Relaxed structures from a DFT study of cyclo[C(C(C)(CH3))CHCHC(CH2)CHCH] adsorbed on Ru(0001)

They can include metastable forms and reference structures, such as a clean host or a free molecule. Learned potentials proposed many of the starting structures, and made any amorphous part.

A slab (C10H9Ru100), relaxed in rev-vdW-DF2 with the first 50 atoms held:
119
Lattice="13.5531 0 0 -6.7765 11.7373 0 0 0 22.5" pbc="T T F"
Ru 0 1.565 6
Ru 2.711 1.565 6
Ru 5.421 1.565 6
Ru 8.132 1.565 6
Ru 10.842 1.565 6
Ru -1.355 3.912 6
Ru 1.355 3.912 6
Ru 4.066 3.912 6
Ru 6.777 3.912 6
Ru 9.487 3.912 6
Ru -2.711 6.26 6
Ru 0 6.26 6
Ru 2.711 6.26 6
Ru 5.421 6.26 6
Ru 8.132 6.26 6
Ru -4.066 8.607 6
Ru -1.355 8.607 6
Ru 1.355 8.607 6
Ru 4.066 8.607 6
Ru 6.776 8.607 6
Ru -5.421 10.955 6
Ru -2.711 10.955 6
Ru 0 10.955 6
Ru 2.711 10.955 6
Ru 5.421 10.955 6
Ru 1.355 0.782 8.138
Ru 4.066 0.782 8.138
Ru 6.777 0.782 8.138
Ru 9.487 0.782 8.138
Ru 12.198 0.782 8.138
Ru 0 3.13 8.138
Ru 2.711 3.13 8.138
Ru 5.421 3.13 8.138
Ru 8.132 3.13 8.138
Ru 10.843 3.13 8.138
Ru -1.355 5.477 8.138
Ru 1.355 5.477 8.138
Ru 4.066 5.477 8.138
Ru 6.777 5.477 8.138
Ru 9.487 5.477 8.138
Ru -2.711 7.825 8.138
Ru 0 7.825 8.138
Ru 2.711 7.825 8.138
Ru 5.421 7.825 8.138
Ru 8.132 7.825 8.138
Ru -4.066 10.172 8.138
Ru -1.355 10.172 8.138
Ru 1.355 10.172 8.138
Ru 4.066 10.172 8.138
Ru 6.777 10.172 8.138
Ru -1.35 8.598 10.248
Ru -0.003 1.568 10.254
Ru 2.712 1.565 10.268
Ru 5.422 1.566 10.269
Ru 8.137 1.567 10.28
Ru 10.839 1.561 10.278
Ru -1.354 3.904 10.283
Ru 1.362 3.911 10.273
Ru 4.068 3.91 10.271
Ru 6.779 3.913 10.277
Ru 9.49 3.907 10.269
Ru -2.702 6.262 10.281
Ru 0 6.265 10.278
Ru 2.712 6.264 10.268
Ru 5.421 6.262 10.272
Ru 8.133 6.255 10.272
Ru -4.052 8.602 10.286
Ru 1.352 8.599 10.277
Ru 4.066 8.602 10.272
Ru 6.775 8.607 10.27
Ru -5.427 10.96 10.256
Ru -2.718 10.965 10.292
Ru 0 10.955 10.274
Ru 2.716 10.953 10.273
Ru 5.421 10.952 10.277
Ru 6.815 0.816 12.325
Ru 9.486 0.769 12.341
Ru 12.171 0.786 12.328
Ru -0.005 3.147 12.33
Ru 8.138 3.126 12.34
Ru 10.835 3.133 12.338
Ru 2.734 3.175 12.327
Ru 5.444 3.157 12.332
Ru -1.349 5.421 12.34
Ru 1.358 5.479 12.342
Ru 4.067 5.477 12.336
Ru 6.772 5.477 12.336
Ru 9.499 5.48 12.34
Ru 2.705 7.818 12.344
Ru 5.426 7.827 12.341
Ru 8.131 7.771 12.328
Ru 6.742 10.137 12.332
Ru 1.406 10.199 12.33
Ru 4.071 10.165 12.337
Ru 1.311 0.816 12.422
Ru -2.765 7.76 12.423
Ru 0.082 7.766 12.425
Ru -4.12 10.131 12.392
Ru -1.322 10.192 12.384
Ru 4.112 0.844 12.464
C -1.329 8.517 13.635
C 1.927 0.474 14.504
C 0.736 1.27 14.54
C -1.26 9.68 14.494
C -3.766 9.943 14.53
C -2.441 10.539 14.491
C -4.933 10.758 14.481
C 4.43 0.259 14.605
C 3.26 1.07 14.569
H -5.891 10.306 14.771
H -0.193 0.787 14.859
H 3.327 2.103 14.923
H 0.824 2.314 14.857
H -3.846 8.911 14.877
H 5.36 0.693 14.975
H 0.807 9.426 15.041
C -0.09 9.952 15.403
H 0.144 11.024 15.475
H -0.315 9.584 16.42

A slab (C10H9Ru100), relaxed in rev-vdW-DF2 with the first 50 atoms held:
119
Lattice="13.5531 0 0 -6.7765 11.7373 0 0 0 22.5" pbc="T T F"
Ru 0 1.565 6
Ru 2.711 1.565 6
Ru 5.421 1.565 6
Ru 8.132 1.565 6
Ru 10.842 1.565 6
Ru -1.355 3.912 6
Ru 1.355 3.912 6
Ru 4.066 3.912 6
Ru 6.777 3.912 6
Ru 9.487 3.912 6
Ru -2.711 6.26 6
Ru 0 6.26 6
Ru 2.711 6.26 6
Ru 5.421 6.26 6
Ru 8.132 6.26 6
Ru -4.066 8.607 6
Ru -1.355 8.607 6
Ru 1.355 8.607 6
Ru 4.066 8.607 6
Ru 6.776 8.607 6
Ru -5.421 10.955 6
Ru -2.711 10.955 6
Ru 0 10.955 6
Ru 2.711 10.955 6
Ru 5.421 10.955 6
Ru 1.355 0.782 8.138
Ru 4.066 0.782 8.138
Ru 6.777 0.782 8.138
Ru 9.487 0.782 8.138
Ru 12.198 0.782 8.138
Ru 0 3.13 8.138
Ru 2.711 3.13 8.138
Ru 5.421 3.13 8.138
Ru 8.132 3.13 8.138
Ru 10.843 3.13 8.138
Ru -1.355 5.477 8.138
Ru 1.355 5.477 8.138
Ru 4.066 5.477 8.138
Ru 6.777 5.477 8.138
Ru 9.487 5.477 8.138
Ru -2.711 7.825 8.138
Ru 0 7.825 8.138
Ru 2.711 7.825 8.138
Ru 5.421 7.825 8.138
Ru 8.132 7.825 8.138
Ru -4.066 10.172 8.138
Ru -1.355 10.172 8.138
Ru 1.355 10.172 8.138
Ru 4.066 10.172 8.138
Ru 6.777 10.172 8.138
Ru 5.414 1.557 10.241
Ru 8.139 6.274 10.23
Ru -0.005 1.568 10.281
Ru 2.713 1.564 10.28
Ru 8.123 1.566 10.281
Ru 10.84 1.57 10.266
Ru -1.358 3.913 10.274
Ru 1.353 3.917 10.276
Ru 4.072 3.91 10.275
Ru 6.779 3.915 10.288
Ru 9.489 3.922 10.271
Ru -2.71 6.255 10.275
Ru -0.007 6.26 10.27
Ru 2.697 6.281 10.26
Ru 5.428 6.266 10.265
Ru -4.06 8.61 10.275
Ru -1.36 8.607 10.276
Ru 1.358 8.614 10.275
Ru 4.059 8.601 10.275
Ru 6.779 8.606 10.275
Ru -5.418 10.956 10.28
Ru -2.715 10.957 10.272
Ru -0.002 10.957 10.28
Ru 2.705 10.954 10.271
Ru 5.421 10.957 10.27
Ru 1.352 0.785 12.338
Ru 4.067 0.794 12.335
Ru 6.764 0.804 12.337
Ru 9.456 0.805 12.332
Ru 12.22 0.813 12.332
Ru 0.01 3.137 12.34
Ru 2.668 3.104 12.336
Ru 8.171 3.114 12.34
Ru 10.838 3.136 12.34
Ru -1.36 5.475 12.343
Ru 1.307 5.47 12.325
Ru 9.468 5.477 12.337
Ru -2.709 7.821 12.34
Ru -0.038 7.819 12.333
Ru 8.178 7.81 12.323
Ru -4.065 10.172 12.34
Ru -1.357 10.173 12.338
Ru 1.288 10.182 12.33
Ru 6.838 10.179 12.333
Ru 5.452 3.125 12.442
Ru 4.013 5.45 12.373
Ru 6.796 5.435 12.421
Ru 5.495 7.852 12.407
Ru 4.059 10.255 12.404
Ru 2.644 7.839 12.462
C 5.462 4.687 13.735
C 4.402 5.25 14.524
C 4.273 6.714 14.512
C 5.464 7.54 14.547
C 2.869 8.79 14.545
C 5.359 8.961 14.458
C 4.064 9.63 14.481
C 3.987 11.062 14.49
C 2.972 7.369 14.615
H 6.235 9.56 14.745
H 3.046 11.524 14.81
H 4.879 11.617 14.804
H 6.39 7.084 14.902
H 1.944 9.265 14.889
H 2.125 6.795 14.991
H 3.593 3.352 15.127
C 3.55 4.407 15.439
H 2.496 4.721 15.44
H 3.927 4.476 16.475
